Relaxed structures: I41/amd Sn(101) on Fm-3m MgO(100)

4 cells of Sn(101) on 9 of MgO(100), with [1-1-1] along [011]; the film is strained by +2.7% and −1.1% in the plane and −0.4% along its normal. The learned potential PET-MAD placed the film on the substrate, for up to three pairs of terminations. DFT then relaxed up to 6 Å on each side of the interface, with the rest of the substrate held and the rest of the film rigid, and the same atoms of each slab alone.

The interface (Mg81O81Sn40), relaxed in r2SCAN+rVV10:
202
Lattice="-8.8772 0 0 -2.9591 -8.8772 0 0 0 44.8" pbc="T T F"
O -10.359 -7.398 6.657
O -7.4 -7.398 6.657
O -4.441 -7.398 6.657
Mg -8.88 -5.918 6.673
Mg -5.921 -5.918 6.673
Mg -2.962 -5.918 6.673
O -7.4 -4.439 6.657
O -4.441 -4.439 6.657
O -1.482 -4.439 6.657
Mg -8.88 -2.959 6.673
Mg -5.921 -2.959 6.673
Mg -2.962 -2.959 6.673
O -7.4 -1.48 6.657
O -4.441 -1.48 6.657
O -1.482 -1.48 6.657
Mg -5.921 0 6.673
Mg -2.962 0 6.673
Mg -0.003 0 6.673
Mg -10.359 -7.398 8.761
Mg -7.4 -7.398 8.761
Mg -4.441 -7.398 8.761
O -8.88 -5.919 8.78
O -5.921 -5.919 8.78
O -2.962 -5.919 8.78
Mg -7.4 -4.439 8.761
Mg -4.441 -4.439 8.761
Mg -1.482 -4.439 8.761
O -8.88 -2.96 8.78
O -5.921 -2.96 8.78
O -2.962 -2.96 8.78
Mg -7.4 -1.48 8.761
Mg -4.441 -1.48 8.761
Mg -1.482 -1.48 8.761
O -5.921 -0.001 8.78
O -2.962 -0.001 8.78
O -0.003 -0.001 8.78
O -10.358 -7.398 10.873
O -7.4 -7.398 10.873
O -4.44 -7.398 10.873
Mg -8.879 -5.918 10.855
Mg -5.92 -5.918 10.855
Mg -2.961 -5.918 10.855
O -7.4 -4.439 10.873
O -4.44 -4.439 10.873
O -1.481 -4.439 10.873
Mg -8.879 -2.959 10.855
Mg -5.92 -2.959 10.855
Mg -2.961 -2.959 10.855
O -7.4 -1.48 10.873
O -4.44 -1.48 10.873
O -1.481 -1.48 10.873
Mg -5.92 0 10.855
Mg -2.961 0 10.855
Mg -0.002 0 10.855
Mg -10.357 -7.398 12.956
Mg -7.398 -7.398 12.956
Mg -4.439 -7.398 12.956
O -8.877 -5.918 12.956
O -5.918 -5.918 12.956
O -2.959 -5.918 12.956
Mg -7.398 -4.439 12.956
Mg -4.439 -4.439 12.956
Mg -1.48 -4.439 12.956
O -8.877 -2.959 12.956
O -5.918 -2.959 12.956
O -2.959 -2.959 12.956
Mg -7.398 -1.48 12.956
Mg -4.439 -1.48 12.956
Mg -1.48 -1.48 12.956
O -5.918 0 12.956
O -2.959 0 12.956
O 0 0 12.956
O -10.357 -7.398 15.048
O -7.398 -7.398 15.048
O -4.439 -7.398 15.048
Mg -8.877 -5.918 15.048
Mg -5.918 -5.918 15.048
Mg -2.959 -5.918 15.048
O -7.398 -4.439 15.048
O -4.439 -4.439 15.048
O -1.48 -4.439 15.048
Mg -8.877 -2.959 15.048
Mg -5.918 -2.959 15.048
Mg -2.959 -2.959 15.048
O -7.398 -1.48 15.048
O -4.439 -1.48 15.048
O -1.48 -1.48 15.048
Mg -5.918 0 15.048
Mg -2.959 0 15.048
Mg 0 0 15.048
Mg -10.357 -7.398 17.14
Mg -7.398 -7.398 17.14
Mg -4.439 -7.398 17.14
O -8.877 -5.918 17.14
O -5.918 -5.918 17.14
O -2.959 -5.918 17.14
Mg -7.398 -4.439 17.14
Mg -4.439 -4.439 17.14
Mg -1.48 -4.439 17.14
O -8.877 -2.959 17.14
O -5.918 -2.959 17.14
O -2.959 -2.959 17.14
Mg -7.398 -1.48 17.14
Mg -4.439 -1.48 17.14
Mg -1.48 -1.48 17.14
O -5.918 0 17.14
O -2.959 0 17.14
O 0 0 17.14
O -10.357 -7.399 19.244
O -7.398 -7.399 19.243
O -4.437 -7.399 19.244
Mg -8.878 -5.919 19.242
Mg -5.918 -5.919 19.242
Mg -2.958 -5.919 19.242
O -7.399 -4.439 19.243
O -4.438 -4.439 19.242
O -1.479 -4.439 19.243
Mg -8.877 -2.959 19.242
Mg -5.918 -2.959 19.242
Mg -2.958 -2.959 19.242
O -7.398 -1.479 19.244
O -4.439 -1.479 19.243
O -1.478 -1.479 19.244
Mg -5.919 0 19.242
Mg -2.958 0 19.242
Mg 0 0 19.243
Mg -10.356 -7.397 21.35
Mg -7.397 -7.398 21.348
O -8.88 -5.921 21.344
O -5.917 -5.919 21.339
O -2.957 -5.923 21.346
Mg -10.356 -4.44 21.349
Mg -7.399 -4.439 21.345
Mg -4.438 -4.44 21.342
O -8.876 -2.955 21.347
O -5.92 -2.957 21.341
O -2.957 -2.96 21.341
Mg -7.397 -1.48 21.349
Mg -4.437 -1.479 21.348
Mg -1.48 -1.481 21.35
O -2.956 -0.001 21.344
Mg -4.439 -7.4 21.351
O -8.873 -0.001 21.358
O -5.924 0.001 21.35
Mg -5.923 -8.874 23.444
Mg -8.867 -5.91 23.443
Mg -5.918 -5.914 23.431
Mg -2.97 -5.909 23.441
O -7.397 -4.438 23.449
Mg -8.88 -2.971 23.445
Mg -5.906 -2.972 23.43
Mg -2.966 -2.969 23.436
O -4.437 -1.48 23.45
Mg -5.904 -0.002 23.448
Mg -2.967 -8.875 23.462
O -10.354 -7.395 23.501
O -7.4 -7.398 23.456
O -4.439 -7.4 23.466
O -10.356 -4.441 23.456
O -4.439 -4.44 23.452
O -7.396 -1.48 23.491
O -1.48 -1.483 23.478
Sn -10.491 -6.635 26.487
Sn -6.815 -2.099 26.464
Sn -6.086 -6.572 26.63
Sn -2.353 -2.095 26.557
Sn -8.265 -4.679 27.007
Sn -3.772 -4.729 27.023
Sn -8.969 -0.289 27.118
Sn -4.552 -0.26 27.075
Sn -9.203 -7.638 29.046
Sn -9.931 -3.22 29.035
Sn -5.49 -3.22 28.999
Sn -4.745 -7.662 29.058
Sn -7.05 -5.683 29.696
Sn -2.609 -5.687 29.705
Sn -7.767 -1.273 29.721
Sn -3.356 -1.271 29.723
Sn -8.008 -8.629 31.734
Sn -3.57 -8.629 31.734
Sn -8.748 -4.19 31.734
Sn -4.309 -4.19 31.734
Sn -10.245 -6.707 32.522
Sn -5.806 -6.707 32.522
Sn -6.546 -2.268 32.522
Sn -2.107 -2.268 32.522
Sn -7.565 -5.226 34.544
Sn -3.126 -5.226 34.544
Sn -8.304 -0.787 34.544
Sn -3.866 -0.787 34.544
Sn -9.069 -7.733 35.304
Sn -4.63 -7.733 35.304
Sn -9.808 -3.295 35.304
Sn -5.37 -3.295 35.304
Sn -10.888 -6.185 37.25
Sn -6.45 -6.185 37.25
Sn -7.189 -1.747 37.25
Sn -2.751 -1.747 37.25
Sn -7.89 -8.75 37.927
Sn -3.452 -8.75 37.927
Sn -8.63 -4.311 37.927
Sn -4.191 -4.311 37.927

The strained slab of I41/amd Sn(101) alone (Sn40), relaxed in r2SCAN+rVV10:
40
Lattice="-8.8772 0 0 -2.9591 -8.8772 0 0 0 25.6" pbc="T T F"
Sn -10.477 -6.621 7.159
Sn -6.062 -6.58 7.241
Sn -6.792 -2.168 7.198
Sn -2.374 -2.148 7.239
Sn -3.749 -4.756 7.809
Sn -8.24 -4.736 7.807
Sn -8.947 -0.311 7.821
Sn -4.54 -0.28 7.791
Sn -9.242 -7.653 9.73
Sn -4.781 -7.677 9.743
Sn -5.524 -3.243 9.722
Sn -1.089 -3.22 9.749
Sn -3.388 -1.274 10.445
Sn -7.068 -5.722 10.454
Sn -2.642 -5.709 10.467
Sn -7.796 -1.277 10.465
Sn -8.067 -8.659 12.468
Sn -3.628 -8.659 12.468
Sn -8.806 -4.221 12.468
Sn -4.368 -4.221 12.468
Sn -10.303 -6.737 13.255
Sn -5.865 -6.737 13.255
Sn -6.604 -2.299 13.255
Sn -2.166 -2.299 13.255
Sn -7.623 -5.256 15.277
Sn -3.185 -5.256 15.277
Sn -8.363 -0.817 15.277
Sn -3.924 -0.817 15.277
Sn -9.127 -7.764 16.038
Sn -4.688 -7.764 16.038
Sn -9.867 -3.325 16.038
Sn -5.428 -3.325 16.038
Sn -10.947 -6.216 17.984
Sn -6.508 -6.216 17.984
Sn -7.248 -1.777 17.984
Sn -2.809 -1.777 17.984
Sn -7.949 -8.78 18.661
Sn -3.51 -8.78 18.661
Sn -8.688 -4.342 18.661
Sn -4.25 -4.342 18.661
